Relaxed structures: Pm-3m TmMg(111) on Fm-3m Cu(111)

3 cells of TmMg(111) on 13 of Cu(111), with [1-21] along [3-41]; the film is strained by −0.6% and −0.6% in the plane and +0.3% along its normal. The learned potential PET-MAD placed the film on the substrate, for up to three pairs of terminations. DFT then relaxed up to 6 Å on each side of the interface, with the rest of the substrate held and the rest of the film rigid, and the same atoms of each slab alone.

The interface (78 Cu, 18 Mg and 18 Tm atoms), relaxed in r2SCAN+rVV10:
114
Lattice="-2.5239 8.7432 0 -6.3098 -6.5574 0 0 0 38.4" pbc="T T F"
Cu -6.309 -3.648 7.275
Cu -3.785 -3.648 7.275
Cu -7.571 -1.462 7.275
Cu -5.047 -1.462 7.275
Cu -2.523 -1.462 7.275
Cu -6.309 0.724 7.275
Cu -3.785 0.724 7.275
Cu -1.261 0.724 7.275
Cu -7.571 2.909 7.275
Cu -5.047 2.909 7.275
Cu -2.523 2.909 7.275
Cu -3.785 5.095 7.275
Cu -2.523 7.281 7.275
Cu -6.31 -5.106 9.302
Cu -5.048 -2.92 9.302
Cu -6.31 -0.734 9.302
Cu -3.786 -0.734 9.302
Cu -1.262 -0.734 9.302
Cu -7.572 1.452 9.302
Cu -5.048 1.452 9.302
Cu -2.524 1.452 9.302
Cu -6.31 3.638 9.302
Cu -3.786 3.638 9.302
Cu -1.262 3.638 9.302
Cu -5.048 5.823 9.302
Cu -2.524 5.823 9.302
Cu -5.043 -4.369 11.335
Cu -6.305 -2.184 11.335
Cu -3.781 -2.184 11.335
Cu -7.567 0.002 11.335
Cu -5.043 0.002 11.335
Cu -2.519 0.002 11.335
Cu -8.829 2.188 11.335
Cu -6.305 2.188 11.335
Cu -3.781 2.188 11.335
Cu -1.257 2.188 11.335
Cu -5.043 4.374 11.335
Cu -2.519 4.374 11.335
Cu -3.781 6.559 11.335
Cu -6.3 -3.643 13.386
Cu -3.785 -3.63 13.372
Cu -7.569 -1.457 13.379
Cu -5.05 -1.442 13.387
Cu -2.534 -1.446 13.383
Cu -6.303 0.746 13.378
Cu -3.78 0.742 13.401
Cu -1.266 0.742 13.4
Cu -7.578 2.923 13.391
Cu -5.045 2.935 13.381
Cu -2.523 2.917 13.403
Cu -3.785 5.105 13.385
Cu -2.533 7.298 13.378
Cu -5.035 -2.88 15.423
Cu -6.342 -0.69 15.414
Cu -1.318 -0.727 15.42
Cu -7.576 1.447 15.415
Cu -5.049 1.536 15.413
Cu -1.221 3.631 15.424
Cu -6.336 3.678 15.418
Cu -5.052 5.832 15.417
Cu -2.507 5.861 15.402
Cu -6.32 -5.101 15.459
Cu -3.813 -0.694 15.455
Cu -2.534 1.476 15.501
Cu -3.77 3.674 15.454
Cu -5.146 0.18 17.386
Cu -2.337 4.43 17.389
Cu -2.584 8.614 17.381
Cu -5.059 -4.256 17.505
Cu -3.695 -2.178 17.491
Cu -6.209 -2.053 17.462
Cu -6.421 2.258 17.462
Cu -5.095 4.359 17.481
Cu -3.735 6.474 17.46
Cu -2.547 0.024 17.615
Cu -1.235 2.188 17.615
Cu -3.77 2.258 17.612
Cu -7.561 0.038 18.37
Mg -5.795 -5.657 19.498
Mg -4.553 -0.885 19.491
Mg -3.557 4.383 19.495
Tm -6.891 -2.797 20.029
Tm -1.536 -1.367 20.036
Tm -5.496 2.013 20.035
Mg -3.791 -3.642 21.052
Mg -2.518 1.47 21.121
Mg -7.57 0.003 21.307
Tm -5.881 -5.789 22.498
Tm -4.585 -0.747 22.497
Tm -3.397 4.362 22.498
Mg -6.741 -2.885 23.417
Mg -1.644 -1.453 23.429
Mg -5.476 2.162 23.427
Tm -3.768 -3.644 24.534
Tm -7.554 -0.001 24.534
Tm -2.506 1.456 24.534
Mg -5.871 -5.83 25.616
Mg -4.61 -0.73 25.616
Mg -3.348 4.37 25.616
Tm -6.71 -2.913 26.712
Tm -1.663 -1.456 26.712
Tm -5.449 2.187 26.712
Mg -3.766 -3.646 27.837
Mg -7.552 -0.003 27.837
Mg -2.504 1.454 27.837
Tm -5.865 -5.832 28.976
Tm -4.603 -0.732 28.976
Tm -3.341 4.368 28.976
Mg -6.707 -2.92 29.989
Mg -1.659 -1.463 29.989
Mg -5.445 2.18 29.989
Tm -3.761 -3.645 31.048
Tm -7.547 -0.002 31.048
Tm -2.499 1.455 31.048

The strained slab of Pm-3m TmMg(111) alone (18 Mg and 18 Tm atoms), relaxed in r2SCAN+rVV10:
36
Lattice="-2.5239 8.7432 0 -6.3098 -6.5574 0 0 0 25.6" pbc="T T F"
Mg -5.895 -5.827 6.968
Mg -4.633 -0.727 6.968
Mg -3.371 4.374 6.968
Tm -6.745 -2.91 8.118
Tm -1.697 -1.453 8.118
Tm -5.483 2.19 8.118
Mg -3.791 -3.641 8.802
Mg -7.577 0.002 8.802
Mg -2.529 1.459 8.802
Tm -5.892 -5.827 10.028
Tm -4.63 -0.727 10.028
Tm -3.368 4.373 10.028
Mg -6.734 -2.912 11.222
Mg -1.686 -1.455 11.222
Mg -5.472 2.188 11.222
Tm -3.783 -3.642 12.193
Tm -7.569 0.001 12.193
Tm -2.521 1.459 12.193
Mg -5.886 -5.827 13.275
Mg -4.624 -0.727 13.275
Mg -3.362 4.373 13.275
Tm -6.725 -2.911 14.371
Tm -1.677 -1.453 14.371
Tm -5.463 2.19 14.371
Mg -3.78 -3.644 15.496
Mg -7.566 -0.001 15.496
Mg -2.518 1.457 15.496
Tm -5.879 -5.829 16.634
Tm -4.617 -0.729 16.634
Tm -3.355 4.371 16.634
Mg -6.722 -2.917 17.648
Mg -1.674 -1.46 17.648
Mg -5.46 2.183 17.648
Tm -3.776 -3.642 18.707
Tm -7.562 0.001 18.707
Tm -2.514 1.458 18.707

The interface (78 Cu, 18 Mg and 18 Tm atoms), relaxed in r2SCAN+rVV10:
114
Lattice="-2.5239 8.7432 0 -6.3098 -6.5574 0 0 0 38.4" pbc="T T F"
Cu -6.309 -3.648 7.303
Cu -3.785 -3.648 7.303
Cu -7.571 -1.462 7.303
Cu -5.047 -1.462 7.303
Cu -2.523 -1.462 7.303
Cu -6.309 0.724 7.303
Cu -3.785 0.724 7.303
Cu -1.261 0.724 7.303
Cu -7.571 2.909 7.303
Cu -5.047 2.909 7.303
Cu -2.523 2.909 7.303
Cu -3.785 5.095 7.303
Cu -2.523 7.281 7.303
Cu -6.31 -5.106 9.331
Cu -5.048 -2.92 9.331
Cu -6.31 -0.734 9.331
Cu -3.786 -0.734 9.331
Cu -1.262 -0.734 9.331
Cu -7.572 1.452 9.331
Cu -5.048 1.452 9.331
Cu -2.524 1.452 9.331
Cu -6.31 3.638 9.331
Cu -3.786 3.638 9.331
Cu -1.262 3.638 9.331
Cu -5.048 5.823 9.331
Cu -2.524 5.823 9.331
Cu -5.043 -4.369 11.364
Cu -6.305 -2.184 11.364
Cu -3.781 -2.184 11.364
Cu -7.567 0.002 11.364
Cu -5.043 0.002 11.364
Cu -2.519 0.002 11.364
Cu -8.829 2.188 11.364
Cu -6.305 2.188 11.364
Cu -3.781 2.188 11.364
Cu -1.257 2.188 11.364
Cu -5.043 4.374 11.364
Cu -2.519 4.374 11.364
Cu -3.781 6.559 11.364
Cu -6.29 -3.647 13.394
Cu -3.767 -3.643 13.438
Cu -2.545 -1.465 13.444
Cu -7.576 -1.439 13.413
Cu -5.056 -1.43 13.409
Cu -6.312 0.737 13.445
Cu -3.791 0.731 13.42
Cu -1.281 0.726 13.4
Cu -7.569 2.918 13.42
Cu -5.064 2.909 13.412
Cu -2.529 2.944 13.389
Cu -3.793 5.132 13.441
Cu -2.508 7.295 13.408
Cu -6.379 -5.132 15.423
Cu -5.025 -2.825 15.407
Cu -1.234 -0.765 15.412
Cu -2.548 1.567 15.403
Cu -1.19 3.631 15.394
Cu -3.874 3.654 15.412
Cu -6.346 -0.702 15.513
Cu -3.799 -0.71 15.511
Cu -7.563 1.489 15.517
Cu -5.047 1.453 15.496
Cu -6.316 3.656 15.498
Cu -2.535 5.875 15.486
Cu -5.06 5.841 15.624
Cu -2.522 4.256 17.21
Cu -5.18 -4.25 17.259
Cu -2.364 0.143 17.25
Cu -6.272 -6.475 17.586
Cu -6.386 -2.157 17.584
Cu -5.101 -0.01 17.594
Cu -6.238 2.193 17.588
Cu -3.739 2.171 17.6
Cu -3.822 -2.205 17.742
Cu -7.586 0.09 17.654
Cu -4.99 4.4 17.813
Cu -3.823 6.639 17.768
Cu -1.248 2.2 18.421
Tm -3.272 -0.052 19.555
Tm -7.225 3.7 19.568
Tm -2.232 4.943 19.558
Mg -5.517 -2.166 20.093
Mg -4.314 2.816 20.137
Mg -2.902 7.935 20.1
Tm -6.351 0.657 21.286
Tm -5.089 5.787 21.307
Tm -1.282 2.133 21.356
Mg -3.42 -0.053 22.577
Mg -7.154 3.552 22.584
Mg -2.121 5.064 22.579
Tm -5.49 -2.257 23.371
Tm -4.221 2.867 23.383
Tm -2.994 7.959 23.374
Mg -6.334 0.668 24.571
Mg -1.286 2.125 24.571
Mg -5.072 5.768 24.571
Tm -3.389 -0.061 25.652
Tm -7.175 3.582 25.652
Tm -2.128 5.039 25.652
Mg -5.492 -2.251 26.708
Mg -4.23 2.849 26.708
Mg -2.968 7.95 26.708
Tm -6.329 0.668 27.881
Tm -1.281 2.125 27.881
Tm -5.067 5.768 27.881
Mg -3.381 -0.063 29.098
Mg -7.167 3.58 29.098
Mg -2.119 5.037 29.098
Tm -5.485 -2.248 29.91
Tm -4.223 2.853 29.91
Tm -2.961 7.953 29.91
Mg -6.328 0.666 30.959
Mg -1.28 2.123 30.959
Mg -5.066 5.766 30.959

The strained slab of Pm-3m TmMg(111) alone (18 Mg and 18 Tm atoms), relaxed in r2SCAN+rVV10:
36
Lattice="-2.5239 8.7432 0 -6.3098 -6.5574 0 0 0 25.6" pbc="T T F"
Tm -3.374 -0.041 7.069
Tm -7.258 3.624 7.067
Tm -2.171 4.989 7.068
Mg -5.509 -2.219 8.054
Mg -4.284 2.848 8.055
Mg -2.974 7.934 8.05
Tm -6.367 0.67 9.062
Tm -1.318 2.127 9.068
Tm -5.103 5.773 9.063
Mg -3.416 -0.06 10.207
Mg -7.194 3.581 10.205
Mg -2.149 5.043 10.206
Tm -5.511 -2.248 11.271
Tm -4.247 2.855 11.272
Tm -2.987 7.956 11.27
Mg -6.353 0.67 12.327
Mg -1.305 2.127 12.327
Mg -5.091 5.77 12.327
Tm -3.408 -0.059 13.409
Tm -7.194 3.584 13.409
Tm -2.146 5.041 13.409
Mg -5.51 -2.249 14.464
Mg -4.248 2.852 14.464
Mg -2.986 7.952 14.464
Tm -6.347 0.67 15.637
Tm -1.3 2.127 15.637
Tm -5.085 5.77 15.637
Mg -3.4 -0.061 16.854
Mg -7.186 3.582 16.854
Mg -2.138 5.04 16.854
Tm -5.504 -2.245 17.667
Tm -4.242 2.855 17.667
Tm -2.98 7.955 17.667
Mg -6.346 0.668 18.716
Mg -1.298 2.125 18.716
Mg -5.084 5.768 18.716
